Relaxed surfaces of Rh (P63/mmc)

Miller indices refer to the conventional cell with roughly a = 2.7 Å, c = 8.8 Å. A slab's termination, or an adsorbate's site, needn't be the most stable one. Unless it was free, the lattice is the bulk crystal's, which may come from another functional.

A (10-12) slab (Rh28), relaxed in r2SCAN:
28
Lattice="2.689 0 0 0 9.9354 0 0 0 27.3677" pbc="T T F"
Rh 1.344 1.608 7.264
Rh 0 3.862 7.565
Rh 1.344 8.835 7.595
Rh 1.344 6.154 7.884
Rh 0 0.472 9.222
Rh 1.344 2.774 9.591
Rh 0 7.745 9.56
Rh 0 5.105 9.919
Rh 1.344 9.332 11.288
Rh 0 1.704 11.623
Rh 1.344 6.671 11.623
Rh 1.344 3.999 11.951
Rh 0 8.233 13.344
Rh 1.344 0.601 13.684
Rh 0 5.569 13.684
Rh 0 2.904 14.024
Rh 1.344 7.139 15.417
Rh 1.344 4.466 15.745
Rh 0 9.434 15.745
Rh 1.344 1.806 16.08
Rh 0 6.032 17.448
Rh 0 3.392 17.807
Rh 1.344 8.363 17.776
Rh 0 0.73 18.146
Rh 1.344 4.983 19.484
Rh 1.344 2.303 19.773
Rh 0 7.275 19.803
Rh 1.344 9.529 20.103

A (0001) slab (Rh8), relaxed in r2SCAN with the first 4 atoms held:
8
Lattice="2.689 0 0 -1.3445 2.3287 0 0 0 29.6981" pbc="T T F"
Rh 0 0 11.558
Rh 1.344 0.776 13.752
Rh 0 0 15.946
Rh 0 1.552 18.14
Rh 0 0 7.209
Rh 0 1.552 9.374
Rh 0 0 20.318
Rh 1.344 0.776 22.464

A (10-10) slab (Rh28), relaxed in r2SCAN:
28
Lattice="2.689 0 0 0 8.7761 0 0 0 29.8649" pbc="T T F"
Rh 0 6.582 7.313
Rh 1.344 0.014 7.999
Rh 1.344 4.374 7.999
Rh 0 2.194 8.705
Rh 1.344 6.582 9.529
Rh 0 0.009 10.288
Rh 0 4.379 10.288
Rh 1.344 2.194 11.043
Rh 0 6.582 11.831
Rh 1.344 4.399 12.594
Rh 1.344 8.765 12.594
Rh 0 2.194 13.356
Rh 1.344 6.582 14.177
Rh 0 0 14.932
Rh 0 4.388 14.932
Rh 1.344 2.194 15.688
Rh 0 6.582 16.509
Rh 1.344 0.011 17.271
Rh 1.344 4.377 17.271
Rh 0 2.194 18.034
Rh 1.344 6.582 18.822
Rh 0 4.397 19.577
Rh 0 8.767 19.577
Rh 1.344 2.194 20.335
Rh 0 6.582 21.16
Rh 1.344 4.402 21.866
Rh 1.344 8.762 21.866
Rh 0 2.194 22.552

A (10-13) slab (Rh56), relaxed in r2SCAN:
56
Lattice="2.689 0 0 0 22.4345 0 0 0 27.0936" pbc="T T F"
Rh 0 0.023 7.324
Rh 0 2.718 7.445
Rh 1.344 13.962 7.464
Rh 1.344 4.88 8.138
Rh 0 16.124 8.154
Rh 1.344 18.288 8.85
Rh 0 7.077 8.872
Rh 1.344 20.922 8.95
Rh 0 9.748 9.059
Rh 0 12.426 9.114
Rh 1.344 1.253 9.174
Rh 0 3.437 9.942
Rh 1.344 14.635 9.928
Rh 1.344 5.665 10.672
Rh 0 16.875 10.688
Rh 1.344 8.339 10.817
Rh 0 19.552 10.786
Rh 1.344 11.019 10.936
Rh 0 22.22 10.951
Rh 1.344 1.988 11.738
Rh 0 13.201 11.726
Rh 0 4.196 12.476
Rh 1.344 15.409 12.468
Rh 0 6.879 12.635
Rh 1.344 18.09 12.639
Rh 0 9.556 12.814
Rh 1.344 20.761 12.779
Rh 0 0.532 13.547
Rh 1.344 11.75 13.547
Rh 1.344 2.738 14.314
Rh 0 13.943 14.279
Rh 1.344 5.409 14.455
Rh 0 16.62 14.459
Rh 1.344 8.09 14.626
Rh 0 19.303 14.617
Rh 0 10.298 15.367
Rh 1.344 21.511 15.356
Rh 0 1.279 16.142
Rh 1.344 12.481 16.158
Rh 0 3.948 16.307
Rh 1.344 15.16 16.277
Rh 0 6.625 16.406
Rh 1.344 17.834 16.421
Rh 1.344 8.864 17.165
Rh 0 20.062 17.151
Rh 1.344 22.246 17.92
Rh 0 11.073 17.979
Rh 0 13.751 18.034
Rh 1.344 2.577 18.144
Rh 1.344 5.211 18.244
Rh 0 16.422 18.221
Rh 0 7.375 18.94
Rh 1.344 18.619 18.956
Rh 1.344 9.537 19.629
Rh 0 20.781 19.649
Rh 0 1.042 19.77

A (10-13) slab (Rh28), relaxed in r2SCAN with the first 9 atoms held:
28
Lattice="2.689 0 0 1.3445 11.2172 0 0 0 26.9418" pbc="T T F"
Rh 1.344 1.983 11.725
Rh 2.689 4.183 12.484
Rh 2.689 6.866 12.636
Rh 2.689 9.55 12.788
Rh 2.689 0.532 13.547
Rh 1.344 2.732 14.306
Rh 1.344 5.416 14.458
Rh 1.344 8.099 14.61
Rh 2.689 10.299 15.369
Rh 2.689 0.024 7.314
Rh 2.689 2.718 7.44
Rh 1.344 4.877 8.134
Rh 2.689 7.071 8.86
Rh 2.689 9.711 8.943
Rh 1.344 1.251 9.168
Rh 2.689 3.438 9.94
Rh 1.344 5.66 10.677
Rh 1.344 8.34 10.782
Rh 1.344 11.001 10.948
Rh 2.689 1.267 16.161
Rh 2.689 3.961 16.279
Rh 2.689 6.637 16.405
Rh 1.344 8.871 17.162
Rh 1.344 2.548 18.032
Rh 2.689 11.078 17.985
Rh 1.344 5.216 18.227
Rh 2.689 7.376 18.94
Rh 1.344 9.539 19.627

A (10-11) slab (Rh56), relaxed in r2SCAN:
56
Lattice="2.689 0 0 0 18.1596 0 0 0 30.0959" pbc="T T F"
Rh 0 18.14 7.341
Rh 1.344 6.528 8.231
Rh 0 15.621 8.166
Rh 0 4.201 8.342
Rh 1.344 13.325 8.358
Rh 1.344 1.916 8.484
Rh 0 11.061 8.555
Rh 0 8.519 9.343
Rh 1.344 17.553 9.473
Rh 0 5.952 10.37
Rh 1.344 15.051 10.389
Rh 1.344 3.613 10.547
Rh 0 12.723 10.571
Rh 1.344 10.387 10.72
Rh 0 1.315 10.763
Rh 1.344 7.887 11.63
Rh 0 16.953 11.696
Rh 1.344 5.375 12.593
Rh 0 14.441 12.616
Rh 0 3.067 12.788
Rh 1.344 12.134 12.793
Rh 1.344 0.726 12.985
Rh 0 9.816 12.958
Rh 0 7.301 13.876
Rh 1.344 16.357 13.963
Rh 0 4.766 14.863
Rh 1.344 13.84 14.879
Rh 1.344 2.449 15.048
Rh 0 11.529 15.048
Rh 0 0.133 15.233
Rh 1.344 9.219 15.217
Rh 1.344 6.701 16.133
Rh 0 15.757 16.22
Rh 1.344 4.173 17.111
Rh 0 13.242 17.138
Rh 0 1.832 17.308
Rh 1.344 10.924 17.303
Rh 0 8.618 17.48
Rh 1.344 17.683 17.503
Rh 0 6.105 18.4
Rh 1.344 15.172 18.466
Rh 0 3.584 19.333
Rh 1.344 12.672 19.376
Rh 1.344 1.286 19.548
Rh 0 10.335 19.525
Rh 1.344 8.007 19.707
Rh 0 17.106 19.726
Rh 1.344 5.506 20.623
Rh 0 14.54 20.753
Rh 0 11.997 21.541
Rh 1.344 2.983 21.612
Rh 1.344 9.734 21.737
Rh 0 0.698 21.753
Rh 0 7.438 21.929
Rh 1.344 16.531 21.865
Rh 0 4.918 22.755

A (20-23) slab (Rh80), relaxed in r2SCAN:
80
Lattice="2.689 0 0 0 37.7828 0 0 0 25.1582" pbc="T T F"
Rh 0 37.759 7.321
Rh 1.344 11.646 7.734
Rh 0 30.58 7.712
Rh 0 13.898 7.802
Rh 1.344 32.849 7.777
Rh 0 35.152 7.848
Rh 1.344 16.219 7.942
Rh 0 27.932 8.324
Rh 1.344 9.011 8.354
Rh 1.344 1.784 8.664
Rh 0 4.084 8.797
Rh 0 20.697 8.757
Rh 1.344 22.968 8.805
Rh 1.344 6.386 8.902
Rh 0 25.292 8.884
Rh 0 18.063 9.295
Rh 1.344 36.92 9.363
Rh 0 10.743 9.814
Rh 1.344 29.662 9.783
Rh 1.344 13.058 9.93
Rh 0 31.975 9.92
Rh 0 15.41 10.007
Rh 1.344 34.31 9.986
Rh 0 8.136 10.419
Rh 1.344 27.047 10.385
Rh 1.344 19.767 10.827
Rh 0 0.897 10.859
Rh 1.344 3.21 10.921
Rh 0 22.123 10.932
Rh 0 5.541 11.036
Rh 1.344 24.463 11.021
Rh 1.344 17.166 11.502
Rh 0 36.057 11.493
Rh 1.344 9.89 12.002
Rh 0 28.784 11.97
Rh 0 12.212 12.081
Rh 1.344 14.536 12.143
Rh 1.344 31.101 12.07
Rh 0 33.436 12.138
Rh 1.344 7.281 12.589
Rh 0 26.196 12.569
Rh 1.344 0.041 13.02
Rh 0 18.941 13.015
Rh 0 2.376 13.088
Rh 1.344 21.265 13.077
Rh 1.344 4.693 13.188
Rh 0 23.587 13.156
Rh 0 16.311 13.656
Rh 1.344 35.203 13.666
Rh 0 9.014 14.137
Rh 1.344 27.936 14.122
Rh 1.344 11.354 14.226
Rh 0 30.267 14.237
Rh 0 13.71 14.331
Rh 1.344 32.58 14.3
Rh 1.344 25.341 14.739
Rh 0 6.43 14.773
Rh 1.344 1.502 15.238
Rh 1.344 18.067 15.152
Rh 0 20.419 15.228
Rh 0 36.95 15.172
Rh 1.344 22.734 15.344
Rh 0 3.815 15.375
Rh 0 34.34 15.795
Rh 1.344 15.413 15.863
Rh 1.344 8.185 16.274
Rh 0 27.091 16.257
Rh 0 10.508 16.353
Rh 1.344 12.78 16.401
Rh 1.344 29.392 16.361
Rh 0 31.693 16.495
Rh 1.344 5.545 16.834
Rh 0 24.466 16.804
Rh 0 17.258 17.216
Rh 1.344 36.108 17.311
Rh 0 0.628 17.381
Rh 1.344 2.897 17.446
Rh 1.344 19.579 17.357
Rh 0 21.831 17.424
Rh 1.344 33.501 17.837

A (20-23) slab (Rh40), relaxed in r2SCAN with the first 16 atoms held:
40
Lattice="2.689 0 0 1.3445 18.8914 0 0 0 24.7075" pbc="T T F"
Rh 1.344 9.905 10.415
Rh 2.689 12.231 10.506
Rh 1.344 14.556 10.596
Rh 1.344 7.293 11.047
Rh 1.344 0.029 11.497
Rh 2.689 2.355 11.587
Rh 1.344 4.68 11.678
Rh 2.689 16.308 12.128
Rh 2.689 9.044 12.579
Rh 1.344 11.37 12.669
Rh 2.689 13.695 12.759
Rh 2.689 6.432 13.21
Rh 1.344 18.059 13.661
Rh 1.344 1.493 13.751
Rh 2.689 3.819 13.841
Rh 1.344 15.447 14.292
Rh 1.344 1.788 7.25
Rh 2.689 4.045 7.328
Rh 1.344 6.372 7.487
Rh 2.689 18.036 7.876
Rh 2.688 10.813 8.324
Rh 1.345 13.077 8.376
Rh 2.689 15.398 8.463
Rh 2.689 8.211 8.85
Rh 2.689 0.882 9.325
Rh 1.344 3.198 9.449
Rh 2.689 5.553 9.545
Rh 1.345 17.156 9.948
Rh 1.344 8.175 14.739
Rh 2.689 10.505 14.814
Rh 1.344 12.829 14.94
Rh 1.345 5.568 15.341
Rh 2.689 17.208 15.8
Rh 2.689 0.622 15.884
Rh 1.345 2.918 16.021
Rh 2.689 14.587 16.365
Rh 2.689 7.325 16.869
Rh 1.344 9.631 16.953
Rh 2.69 11.908 17.008
Rh 2.689 4.71 17.383

A (10-11) slab (Rh28), relaxed in r2SCAN with the first 12 atoms held:
28
Lattice="2.689 0 0 1.3445 9.0798 0 0 0 29.1581" pbc="T T F"
Rh 2.689 4.769 11.672
Rh 1.344 2.449 11.859
Rh 2.689 0.13 12.047
Rh 1.344 6.691 12.985
Rh 1.344 4.172 13.923
Rh 2.689 1.852 14.11
Rh 2.689 8.612 14.298
Rh 2.689 6.093 15.236
Rh 2.689 3.575 16.173
Rh 1.344 1.255 16.361
Rh 1.344 8.015 16.549
Rh 1.344 5.496 17.486
Rh 2.691 5.939 7.306
Rh 1.345 3.608 7.446
Rh 2.691 1.36 7.634
Rh 1.345 7.924 8.436
Rh 1.345 5.386 9.455
Rh 2.689 3.035 9.643
Rh 1.346 0.701 9.808
Rh 2.689 7.29 10.732
Rh 1.344 2.98 18.406
Rh 2.689 0.677 18.612
Rh 2.689 7.426 18.784
Rh 2.688 4.908 19.699
Rh 2.689 2.365 20.685
Rh 1.344 0.055 20.825
Rh 1.344 6.841 21.008
Rh 1.345 4.31 21.823

A (30-32) slab (Rh56), relaxed in r2SCAN:
56
Lattice="2.689 0 0 0 26.737 0 0 0 25.0413" pbc="T T F"
Rh 0 6.194 7.301
Rh 1.344 3.893 7.636
Rh 0 17.268 7.718
Rh 0 1.674 8.015
Rh 1.344 23.888 8.067
Rh 1.344 8.259 8.345
Rh 0 21.581 8.348
Rh 1.344 19.308 8.676
Rh 0 14.837 8.755
Rh 0 25.957 9.035
Rh 1.344 12.575 9.119
Rh 0 10.282 9.426
Rh 1.344 5.826 9.492
Rh 0 3.514 9.887
Rh 1.344 16.864 9.898
Rh 1.344 1.198 10.23
Rh 0 23.484 10.245
Rh 0 7.848 10.598
Rh 1.344 21.172 10.589
Rh 1.344 14.431 11.027
Rh 0 18.9 10.988
Rh 0 12.132 11.383
Rh 1.344 25.511 11.376
Rh 1.344 9.852 11.739
Rh 0 5.387 11.763
Rh 1.344 3.096 12.164
Rh 0 16.463 12.167
Rh 0 0.804 12.524
Rh 1.344 23.093 12.517
Rh 1.344 7.434 12.875
Rh 0 20.801 12.877
Rh 0 14.045 13.303
Rh 1.344 18.51 13.279
Rh 1.344 11.765 13.658
Rh 0 25.124 13.665
Rh 0 9.466 14.014
Rh 1.344 4.997 14.053
Rh 1.344 16.049 14.444
Rh 0 2.725 14.452
Rh 1.344 0.413 14.796
Rh 0 22.699 14.811
Rh 0 7.034 15.143
Rh 1.344 20.384 15.154
Rh 0 18.071 15.549
Rh 1.344 13.616 15.616
Rh 0 11.322 15.922
Rh 1.344 24.678 16.006
Rh 1.344 9.06 16.286
Rh 0 4.59 16.366
Rh 1.344 2.317 16.694
Rh 0 15.639 16.696
Rh 0 0.009 16.974
Rh 1.344 22.224 17.027
Rh 1.344 6.63 17.323
Rh 0 20.005 17.405
Rh 1.344 17.703 17.74

A (30-32) slab (Rh56), relaxed in r2SCAN with the first 24 atoms held:
56
Lattice="2.689 0 0 0 26.737 0 0 0 25.4235" pbc="T T F"
Rh 0 7.831 10.61
Rh 1.344 21.199 10.61
Rh 1.344 14.447 10.992
Rh 0 18.903 10.992
Rh 0 12.152 11.374
Rh 1.344 25.52 11.374
Rh 0 5.4 11.756
Rh 1.344 9.856 11.756
Rh 1.344 3.104 12.138
Rh 0 16.472 12.138
Rh 0 0.808 12.521
Rh 1.344 23.089 12.521
Rh 1.344 7.425 12.903
Rh 0 20.793 12.903
Rh 0 14.042 13.285
Rh 1.344 18.498 13.285
Rh 1.344 11.746 13.667
Rh 0 25.114 13.667
Rh 1.344 4.994 14.049
Rh 0 9.45 14.049
Rh 0 2.698 14.432
Rh 1.344 16.067 14.432
Rh 1.344 0.403 14.814
Rh 0 22.683 14.814
Rh 0 6.197 7.301
Rh 1.344 3.894 7.623
Rh 0 1.676 8.006
Rh 1.344 23.898 8.058
Rh 1.344 8.253 8.358
Rh 0 21.589 8.381
Rh 0 14.861 8.817
Rh 1.344 19.362 8.759
Rh 0 25.968 9.029
Rh 1.344 12.547 9.122
Rh 0 10.271 9.444
Rh 1.344 5.822 9.487
Rh 1.344 16.925 9.79
Rh 0 3.515 9.873
Rh 1.344 1.199 10.228
Rh 0 23.522 10.254
Rh 0 7.019 15.166
Rh 1.344 20.404 15.196
Rh 1.344 13.616 15.61
Rh 0 18.104 15.557
Rh 0 11.318 15.938
Rh 1.344 24.711 15.93
Rh 1.344 9.046 16.316
Rh 0 4.558 16.365
Rh 1.344 2.274 16.698
Rh 0 15.65 16.673
Rh 0 0.007 17.078
Rh 1.344 22.268 17.127
Rh 1.344 6.591 17.336
Rh 0 20.004 17.451
Rh 1.344 17.706 17.74
Rh 0 24.301 18.108

A (20-21) slab (Rh72), relaxed in r2SCAN:
72
Lattice="2.689 0 0 0 35.4119 0 0 0 24.7283" pbc="T T F"
Rh 0 0.007 7.365
Rh 1.344 6.6 7.446
Rh 0 24.341 7.363
Rh 0 4.325 7.82
Rh 1.344 22.055 7.789
Rh 1.344 2.08 8.242
Rh 0 19.851 8.248
Rh 1.344 26.444 8.329
Rh 0 8.684 8.442
Rh 1.344 15.31 8.541
Rh 0 33.035 8.496
Rh 1.344 30.791 8.942
Rh 0 13.019 8.955
Rh 0 28.508 9.332
Rh 1.344 10.758 9.377
Rh 0 17.432 9.365
Rh 0 6.302 9.65
Rh 1.344 24.059 9.568
Rh 1.344 35.102 9.558
Rh 1.344 4.027 10.09
Rh 0 21.764 10.051
Rh 1.344 19.462 10.48
Rh 0 1.767 10.571
Rh 0 26.124 10.596
Rh 1.344 8.38 10.72
Rh 0 15.001 10.738
Rh 1.344 32.716 10.781
Rh 1.344 12.704 11.225
Rh 0 30.434 11.221
Rh 0 10.456 11.716
Rh 1.344 17.098 11.723
Rh 1.344 28.173 11.659
Rh 0 34.791 11.841
Rh 1.344 6.008 11.94
Rh 0 23.714 11.852
Rh 1.344 21.444 12.341
Rh 0 3.737 12.388
Rh 0 19.173 12.789
Rh 1.344 1.466 12.876
Rh 1.344 25.802 12.887
Rh 0 8.083 13.005
Rh 1.344 14.725 13.012
Rh 0 32.42 13.069
Rh 0 12.476 13.503
Rh 1.344 30.159 13.508
Rh 0 27.876 13.947
Rh 1.344 10.179 13.99
Rh 0 16.8 14.008
Rh 1.344 34.469 14.132
Rh 0 5.719 14.248
Rh 1.344 23.414 14.158
Rh 0 21.153 14.639
Rh 1.344 3.416 14.677
Rh 1.344 18.879 15.079
Rh 0 1.121 15.16
Rh 0 25.491 15.17
Rh 1.344 7.749 15.363
Rh 0 14.422 15.352
Rh 1.344 32.084 15.396
Rh 1.344 12.161 15.773
Rh 0 29.802 15.786
Rh 0 9.871 16.188
Rh 1.344 27.558 16.232
Rh 1.344 16.497 16.286
Rh 0 34.148 16.399
Rh 1.344 5.33 16.48
Rh 0 23.101 16.486
Rh 0 3.126 16.94
Rh 1.344 20.855 16.908
Rh 0 18.58 17.282
Rh 1.344 0.839 17.365
Rh 1.344 25.174 17.363
